Relaxed structures: P213 PdGa(100) on Fm-3m Cu(110)

3 cells of PdGa(100) on 8 of Cu(110), with [011] along [001]; the film is strained by +3.2% and −2.7% in the plane and −0.1% along its normal. The learned potential PET-MAD placed the film on the substrate, for up to three pairs of terminations. DFT then relaxed up to 6 Å on each side of the interface, with the rest of the substrate held and the rest of the film rigid, and the same atoms of each slab alone.

The interface (80 Cu, 30 Ga and 30 Pd atoms), relaxed in r2SCAN+rVV10:
140
Lattice="0 7.1388 0 -10.0957 -3.5694 0 0 0 38.4" pbc="T T F"
Cu -8.83 -1.787 7.592
Cu -6.306 -1.787 7.592
Cu -8.83 1.783 7.592
Cu -6.306 1.783 7.592
Cu -3.782 1.783 7.592
Cu -1.258 1.783 7.592
Cu -3.782 5.352 7.592
Cu -1.258 5.352 7.592
Cu -10.092 -0.002 8.728
Cu -7.568 -0.002 8.728
Cu -5.044 -0.002 8.728
Cu -2.52 -0.002 8.728
Cu -10.092 3.568 8.728
Cu -7.568 3.568 8.728
Cu -5.044 3.568 8.728
Cu -2.52 3.568 8.728
Cu -8.829 -1.784 10.025
Cu -6.305 -1.785 10.025
Cu -8.829 1.785 10.025
Cu -6.305 1.785 10.025
Cu -3.781 1.785 10.025
Cu -1.257 1.785 10.025
Cu -3.781 5.354 10.025
Cu -1.257 5.354 10.025
Cu -10.094 -3.569 11.26
Cu -10.094 0 11.26
Cu -7.57 0 11.26
Cu -5.046 0 11.26
Cu -2.523 0 11.26
Cu -7.57 3.569 11.26
Cu -5.046 3.569 11.26
Cu -2.523 3.569 11.26
Cu -8.834 -1.785 12.498
Cu -6.31 -1.785 12.498
Cu -8.834 1.785 12.498
Cu -6.31 1.785 12.498
Cu -3.786 1.785 12.498
Cu -1.262 1.785 12.498
Cu -3.786 5.354 12.498
Cu -1.262 5.354 12.498
Cu -5.048 -0.005 13.729
Cu -7.573 -0.003 13.765
Cu -2.521 0.001 13.77
Cu 0.001 0.003 13.768
Cu -7.577 3.568 13.752
Cu -5.046 3.574 13.764
Cu -2.518 3.569 13.752
Cu 0.001 3.564 13.772
Cu -8.83 -1.787 15.018
Cu -6.314 -1.799 15.016
Cu -8.844 1.775 15.023
Cu -6.309 1.788 14.972
Cu -3.78 1.794 15.012
Cu -1.264 1.782 15.021
Cu -3.772 5.351 14.992
Cu -1.25 5.36 15.025
Cu -5.041 -0.012 16.163
Cu -7.577 3.545 16.24
Cu -2.512 3.586 16.243
Cu -7.567 -0.011 16.276
Cu -2.514 0.011 16.301
Cu 0 0.014 16.286
Cu -0.001 3.539 16.299
Cu -5.033 3.586 16.288
Cu -6.255 1.769 17.423
Cu -8.879 1.734 17.537
Cu -3.788 5.391 17.489
Cu -8.781 -1.816 17.554
Cu -6.331 -1.818 17.57
Cu -3.761 1.815 17.55
Cu -1.278 1.791 17.562
Cu -1.241 5.369 17.565
Cu -5.045 0.015 18.523
Cu -7.476 3.349 18.662
Cu -2.617 3.691 18.676
Cu -10.066 -3.496 18.782
Cu -10.043 -0.176 18.827
Cu -2.485 0.008 18.848
Cu -7.53 0.09 18.764
Cu -5.046 3.614 18.827
Pd -8.046 -2.014 20.257
Ga -5.607 -1.397 20.263
Pd -4.345 1.518 20.32
Ga -8.836 2.152 20.265
Ga -1.928 2.252 20.338
Pd -1.181 5.132 20.268
Ga -6.252 3.055 21.035
Ga -2.952 -0.508 21.206
Pd -3.769 4.177 21.197
Ga -9.603 -0.438 21.263
Pd -7.072 0.583 21.265
Pd -0.419 0.55 21.311
Ga -8.47 -2.995 22.717
Pd -6.17 -1.972 22.656
Ga -5.084 0.594 22.732
Pd -9.52 1.654 22.695
Pd -2.764 1.65 22.722
Ga -1.761 4.163 22.724
Ga -7.822 -0.078 23.631
Pd -6.862 2.371 23.628
Ga -4.479 3.479 23.593
Pd -3.514 -1.215 23.653
Ga -1.118 -0.087 23.662
Pd -0.134 2.374 23.667
Pd -7.854 -2.219 25.084
Pd -4.493 1.354 25.094
Pd -1.124 4.916 25.097
Ga -5.537 -1.167 25.159
Ga -8.886 2.412 25.166
Ga -2.169 2.417 25.177
Ga -9.543 -0.533 26.043
Ga -2.812 -0.533 26.043
Ga -6.178 3.037 26.043
Pd -7.151 0.617 26.094
Pd -0.421 0.617 26.094
Pd -3.786 4.187 26.094
Pd -6.148 -1.923 27.502
Pd -9.513 1.646 27.502
Pd -2.783 1.646 27.502
Ga -5.099 0.559 27.588
Ga -8.464 4.129 27.588
Ga -1.734 4.129 27.588
Pd -3.47 -1.186 28.442
Pd -6.836 2.383 28.442
Pd -0.105 2.383 28.442
Ga -7.822 -0.077 28.454
Ga -1.092 -0.077 28.454
Ga -4.457 3.493 28.454
Pd -7.823 -2.218 29.934
Pd -4.458 1.352 29.934
Pd -1.093 4.921 29.934
Ga -5.517 -1.098 30.154
Ga -8.882 2.471 30.154
Ga -2.152 2.471 30.154
Ga -9.459 -0.429 30.844
Ga -2.729 -0.429 30.844
Pd -7.178 0.695 30.78
Pd -0.447 0.695 30.78
Ga -6.094 3.14 30.844
Pd -3.812 4.264 30.78

The strained slab of P213 PdGa(100) alone (30 Ga and 30 Pd atoms), relaxed in r2SCAN+rVV10:
60
Lattice="0 7.1388 0 -10.0957 -3.5694 0 0 0 24" pbc="T T F"
Pd -7.718 -2.256 6.806
Ga -5.387 -1.054 6.811
Pd -4.353 1.313 6.806
Ga -8.753 2.515 6.811
Ga -2.022 2.515 6.811
Pd -0.988 4.883 6.806
Ga -9.462 -0.58 7.451
Ga -2.731 -0.58 7.451
Ga -6.096 2.989 7.452
Pd -7.159 0.603 7.592
Pd -0.429 0.603 7.592
Pd -3.794 4.172 7.592
Pd -6.112 -1.972 9.109
Pd -9.478 1.597 9.109
Pd -2.747 1.597 9.109
Ga -8.49 -2.983 9.166
Ga -5.125 0.586 9.166
Ga -1.76 4.156 9.166
Pd -3.488 -1.19 10.04
Ga -7.812 -0.087 10.005
Ga -1.081 -0.087 10.005
Pd -6.854 2.38 10.04
Pd -0.123 2.38 10.04
Ga -4.447 3.482 10.005
Pd -7.846 -2.205 11.491
Pd -4.481 1.364 11.491
Pd -1.115 4.934 11.491
Ga -5.518 -1.16 11.558
Ga -8.883 2.409 11.558
Ga -2.152 2.409 11.558
Ga -9.532 -0.522 12.435
Ga -2.802 -0.522 12.435
Ga -6.167 3.047 12.435
Pd -7.14 0.628 12.486
Pd -0.41 0.628 12.486
Pd -3.775 4.197 12.486
Pd -6.137 -1.913 13.895
Pd -9.502 1.657 13.895
Pd -2.772 1.657 13.895
Ga -5.088 0.57 13.981
Ga -8.453 4.139 13.981
Ga -1.723 4.139 13.981
Pd -3.459 -1.176 14.834
Ga -7.811 -0.066 14.847
Ga -1.081 -0.066 14.847
Pd -6.825 2.394 14.834
Pd -0.094 2.394 14.834
Ga -4.446 3.503 14.847
Pd -7.812 -2.208 16.326
Pd -4.447 1.362 16.326
Pd -1.082 4.931 16.326
Ga -5.506 -1.088 16.546
Ga -8.871 2.481 16.546
Ga -2.141 2.481 16.546
Ga -9.448 -0.419 17.237
Ga -2.718 -0.419 17.237
Pd -7.167 0.705 17.172
Pd -0.436 0.705 17.172
Ga -6.083 3.15 17.237
Pd -3.802 4.275 17.172
